Relaxed surfaces of YC (C2/m)

Miller indices refer to the conventional cell with roughly a = 12.2 Å, b = 3.5 Å, c = 8.9 Å, beta = 130.6°. A slab's termination, or an adsorbate's site, needn't be the most stable one. Unless it was free, the lattice is the bulk crystal's, which may come from another functional.

A (20-1) slab (12 C and 12 Y atoms), relaxed in r2SCAN+rVV10:
24
Lattice="3.5157 0 0 -1.7579 6.6842 0 0 0 30.7133" pbc="T T F"
Y 1.758 4.25 7.655
Y 1.758 0.82 7.967
C 0 2.762 8.827
C 0 5.394 8.817
C 0 1.491 9.545
C 0 4.121 9.509
Y 1.758 6.062 10.48
Y 1.758 2.643 10.744
Y 0 4.584 13.788
Y 0 1.125 14.07
C 1.758 3.086 15.039
C 1.758 5.718 15.025
C 1.758 1.804 15.688
C 1.758 4.435 15.675
Y 0 6.397 16.644
Y 0 2.937 16.925
Y 1.758 4.878 19.969
Y 1.758 1.459 20.233
C 0 3.401 21.204
C 0 6.031 21.168
C 0 2.128 21.897
C 0 4.76 21.887
Y 0 0.017 22.747
Y 1.758 3.271 23.059

A (40-3) slab (16 C and 16 Y atoms), relaxed in r2SCAN+rVV10:
32
Lattice="3.5157 0 0 -1.7579 14.9668 0 0 0 27.0531" pbc="T T F"
Y 1.758 13.577 7.815
C 1.758 0.108 8.41
Y 1.758 10.431 9.322
C 0 12.603 9.41
C 0 14.125 9.55
Y 0 1.171 9.676
Y 0 7.274 10.335
C 0 11.658 10.52
C 1.758 8.797 10.923
Y 1.758 13.177 11.232
C 1.758 6.41 12.037
Y 0 4.227 12.068
C 1.758 7.923 12.08
Y 0 10.081 12.186
Y 1.758 1.23 13.218
C 1.758 5.546 13.199
Y 0 7.1 13.835
C 0 2.784 13.854
Y 0 13.216 14.867
C 0 0.408 14.973
C 0 1.921 15.016
Y 1.758 4.103 14.985
Y 1.758 10.12 15.821
C 1.758 14.5 16.13
C 0 11.639 16.534
Y 1.758 1.056 16.718
Y 1.758 7.159 17.377
C 0 9.172 17.504
C 0 10.694 17.643
Y 1.758 12.866 17.731
C 0 8.222 18.643
Y 1.758 9.72 19.239

A (40-1) slab (16 C and 16 Y atoms), relaxed in r2SCAN+rVV10:
32
Lattice="3.5157 0 0 -1.7579 14.4595 0 0 0 28.3833" pbc="T T F"
Y 1.758 8.675 7.668
Y 1.758 11.743 8.845
C 0 8.396 9.182
C 0 9.888 9.194
C 0 10.744 10.435
C 0 12.191 10.439
Y 1.758 0.013 10.554
Y 1.758 8.807 10.825
Y 1.758 3.263 11.67
C 0 1.396 12.124
Y 1.758 12.09 12.205
C 1.758 14.4 12.268
C 0 3.804 13.2
C 0 2.355 13.3
Y 0 6.091 13.408
Y 1.758 0.496 13.839
Y 0 9.248 14.544
Y 1.758 3.652 14.975
C 1.758 7.389 15.084
C 1.758 5.939 15.183
C 1.758 9.803 16.115
Y 1.758 12.113 16.178
C 1.758 8.348 16.259
Y 0 6.481 16.713
Y 0 0.937 17.559
Y 0 9.73 17.83
C 0 12.013 17.944
C 0 13.459 17.948
C 1.758 1.348 19.201
C 0 14.315 19.189
Y 1.758 12.46 19.538
Y 0 1.069 20.716
